Relaxed structures: P42/mnm TaO2(100) on Pnma GeSe(100)

5 cells of TaO2(100) on 4 of GeSe(100), with [01-2] along [010]; the film is strained by +2.3% and −4.1% in the plane and +1.3% along its normal. The learned potential PET-MAD placed the film on the substrate, for up to three pairs of terminations. DFT then relaxed up to 6 Å on each side of the interface, with the rest of the substrate held and the rest of the film rigid, and the same atoms of each slab alone.

The interface (40 Ge, 50 O, 40 Se and 25 Ta atoms), relaxed in r2SCAN+rVV10:
155
Lattice="-7.5709 0 0 -3.7854 -9.1422 0 0 0 51.84" pbc="T T F"
Ge -8.523 -6.323 6.507
Ge -4.737 -6.323 6.507
Ge -4.737 -1.752 6.507
Ge -0.952 -1.752 6.507
Se -6.628 -4.606 6.719
Se -2.842 -4.606 6.719
Se -6.628 -0.035 6.719
Se -2.842 -0.035 6.719
Se -8.519 -6.88 8.98
Se -4.734 -6.88 8.98
Se -8.519 -2.309 8.98
Se -4.734 -2.309 8.98
Ge -10.412 -8.59 9.196
Ge -6.627 -8.59 9.196
Ge -6.627 -4.019 9.196
Ge -2.841 -4.019 9.196
Ge -8.517 -5.103 12.023
Ge -4.732 -5.103 12.023
Ge -4.732 -0.531 12.023
Ge -0.946 -0.531 12.023
Se -6.624 -6.805 12.291
Se -2.839 -6.805 12.291
Se -6.624 -2.234 12.291
Se -2.839 -2.234 12.291
Se -8.517 -9.091 14.519
Se -4.732 -9.091 14.519
Se -8.517 -4.519 14.519
Se -4.732 -4.519 14.519
Ge -10.41 -7.388 14.787
Ge -6.625 -7.388 14.787
Ge -6.624 -2.817 14.787
Ge -2.839 -2.817 14.787
Ge -8.517 -6.325 17.475
Ge -4.732 -6.325 17.475
Ge -4.732 -1.754 17.475
Ge -0.946 -1.754 17.475
Se -6.625 -4.623 17.743
Se -2.839 -4.623 17.743
Se -6.624 -0.052 17.743
Se -2.839 -0.052 17.743
Se -8.517 -6.908 19.972
Se -4.732 -6.908 19.972
Se -8.517 -2.337 19.972
Se -4.732 -2.337 19.972
Ge -10.41 -8.611 20.239
Ge -6.625 -8.611 20.239
Ge -6.625 -4.04 20.239
Ge -2.839 -4.04 20.239
Ge -8.517 -5.103 22.927
Ge -4.732 -5.103 22.927
Ge -4.732 -0.531 22.927
Ge -0.946 -0.531 22.927
Se -6.624 -6.805 23.195
Se -2.839 -6.805 23.195
Se -6.624 -2.234 23.195
Se -2.839 -2.234 23.195
Se -8.517 -9.091 25.424
Se -4.732 -9.091 25.424
Se -8.517 -4.519 25.424
Se -4.732 -4.519 25.424
Ge -10.41 -7.388 25.692
Ge -6.625 -7.388 25.692
Ge -6.624 -2.817 25.692
Ge -2.839 -2.817 25.692
Ge -8.523 -6.298 28.404
Ge -0.909 -1.726 28.365
Ge -4.725 -1.772 28.488
Se -2.834 -0.051 28.528
Ge -4.738 -6.362 28.565
Se -6.602 -4.637 28.716
Se -2.854 -4.62 28.767
Se -6.602 -0.038 28.801
Se -8.49 -2.284 30.847
Se -8.513 -6.921 30.867
Se -4.69 -2.339 31.004
Ge -6.673 -8.746 31.053
Se -4.776 -6.952 31.07
Ge -6.621 -4.024 31.232
Ge -2.755 -3.973 31.219
Ge -10.407 -8.554 31.264
O -1.419 -0.22 33.334
O -6.76 -2.628 33.53
O -7.526 -8.051 33.572
O -10.094 -6.225 33.627
O -4.564 -4.247 33.642
Ta -7.605 -1.138 34.245
Ta -8.524 -6.704 34.432
O -3.045 -2.35 34.466
Ta -2.895 -4.344 34.599
Ta -5.053 -2.739 34.741
Ta -5.89 -8.164 34.774
O -8.507 -4.791 35.023
O -5.753 -0.843 35.012
O -6.571 -6.337 35.076
O -3.99 -8.548 35.29
O -8.341 -1.997 35.782
O -3.709 -5.588 35.939
O -9.149 -7.546 35.991
O -6.115 -3.77 36.025
O -3.007 -0.105 35.994
Ta -2.764 -2.175 36.583
Ta -5.601 -5.74 36.737
Ta -8.094 -3.825 36.734
Ta -3.59 -7.389 36.81
Ta -4.928 -0.345 36.785
O -7.588 -5.568 37.714
O -6.692 -0.19 37.739
O -5.331 -7.397 37.928
O -2.194 -3.816 37.874
O -4.483 -1.918 37.919
O -7.912 -8.356 38.279
O -7.181 -2.876 38.295
O -1.858 -1.081 38.314
O -10.225 -6.628 38.413
O -4.917 -4.737 38.361
Ta -6.114 -8.47 39.285
Ta -8.385 -6.641 39.285
Ta -3.086 -4.813 39.285
Ta -5.357 -2.984 39.285
Ta -7.628 -1.156 39.285
O -4.296 -8.537 40.279
O -6.568 -6.708 40.279
O -8.839 -4.88 40.279
O -3.539 -3.052 40.279
O -5.811 -1.223 40.279
O -9.209 -7.613 40.82
O -3.91 -5.785 40.82
O -6.181 -3.956 40.82
O -0.881 -2.128 40.82
O -3.153 -0.299 40.82
Ta -3.477 -7.575 41.792
Ta -5.748 -5.747 41.792
Ta -8.019 -3.919 41.792
Ta -2.72 -2.09 41.792
Ta -4.991 -0.262 41.792
O -5.39 -7.617 42.705
O -7.661 -5.789 42.705
O -2.362 -3.96 42.705
O -4.633 -2.132 42.705
O -6.904 -0.303 42.705
O -8.149 -8.662 43.582
O -2.849 -6.833 43.582
O -5.12 -5.005 43.582
O -7.392 -3.176 43.582
O -2.092 -1.348 43.582
Ta -6.186 -8.559 44.148
Ta -8.457 -6.731 44.148
Ta -3.157 -4.903 44.148
Ta -5.428 -3.074 44.148
Ta -7.7 -1.246 44.148
O -4.713 -9.051 45.308
O -6.984 -7.223 45.308
O -9.256 -5.394 45.308
O -3.956 -3.566 45.308
O -6.227 -1.737 45.308

The strained slab of P42/mnm TaO2(100) alone (50 O and 25 Ta atoms), relaxed in r2SCAN+rVV10:
75
Lattice="-7.5709 0 0 -3.7854 -9.1422 0 0 0 25.6" pbc="T T F"
O -1.344 -0.254 6.79
O -7.526 -7.996 6.992
O -9.974 -6.093 7.004
O -6.773 -2.587 7.008
O -4.473 -4.171 7.073
Ta -7.657 -1.199 7.835
Ta -8.51 -6.696 7.922
O -3.018 -2.349 8.012
Ta -2.887 -4.34 8.143
Ta -5.906 -8.187 8.201
Ta -5.061 -2.753 8.231
O -5.781 -0.863 8.518
O -6.565 -6.35 8.552
O -8.501 -4.793 8.573
O -4.017 -8.563 8.792
O -3.731 -5.622 9.399
O -8.364 -2.024 9.391
O -3.025 -0.096 9.447
O -9.184 -7.556 9.455
O -6.128 -3.789 9.508
Ta -2.817 -2.165 10.111
Ta -5.61 -5.766 10.233
Ta -3.606 -7.412 10.311
Ta -8.093 -3.861 10.279
Ta -4.933 -0.346 10.277
O -7.59 -5.593 11.223
O -6.715 -0.2 11.249
O -5.345 -7.421 11.426
O -2.196 -3.806 11.4
O -4.527 -1.92 11.428
O -7.921 -8.362 11.776
O -4.92 -4.747 11.848
O -7.189 -2.903 11.819
O -1.882 -1.093 11.834
O -10.229 -6.628 11.898
Ta -6.126 -8.484 12.795
Ta -8.398 -6.656 12.795
Ta -3.098 -4.827 12.795
Ta -5.369 -2.999 12.795
Ta -7.641 -1.17 12.795
O -4.309 -8.551 13.79
O -6.58 -6.723 13.79
O -8.851 -4.894 13.79
O -3.552 -3.066 13.79
O -5.823 -1.238 13.79
O -9.222 -7.628 14.331
O -3.922 -5.799 14.331
O -6.193 -3.971 14.331
O -0.894 -2.142 14.331
O -3.165 -0.314 14.331
Ta -3.489 -7.59 15.303
Ta -5.761 -5.762 15.303
Ta -8.032 -3.933 15.303
Ta -2.732 -2.105 15.303
Ta -5.003 -0.276 15.303
O -5.402 -7.632 16.215
O -7.674 -5.803 16.215
O -2.374 -3.975 16.215
O -4.645 -2.146 16.215
O -6.917 -0.318 16.215
O -8.161 -8.676 17.092
O -2.861 -6.848 17.092
O -5.133 -5.019 17.092
O -7.404 -3.191 17.092
O -2.104 -1.362 17.092
Ta -6.198 -8.574 17.658
Ta -8.469 -6.745 17.658
Ta -3.17 -4.917 17.658
Ta -5.441 -3.088 17.658
Ta -7.712 -1.26 17.658
O -4.726 -9.066 18.818
O -6.997 -7.237 18.818
O -9.268 -5.409 18.818
O -3.969 -3.58 18.818
O -6.24 -1.752 18.818
